Relaxed crystal structures

Fe2Zn3 (I4/mmm), relaxed in r2SCAN:
{"group": "I4/mmm", "cell": {"a": 2.567, "c": 19.494}, "sites": [["Fe", "4e", 0, 0, 0.4008], ["Zn", "2a", 0, 0, 0], ["Zn", "4e", 0, 0, 0.197]]}
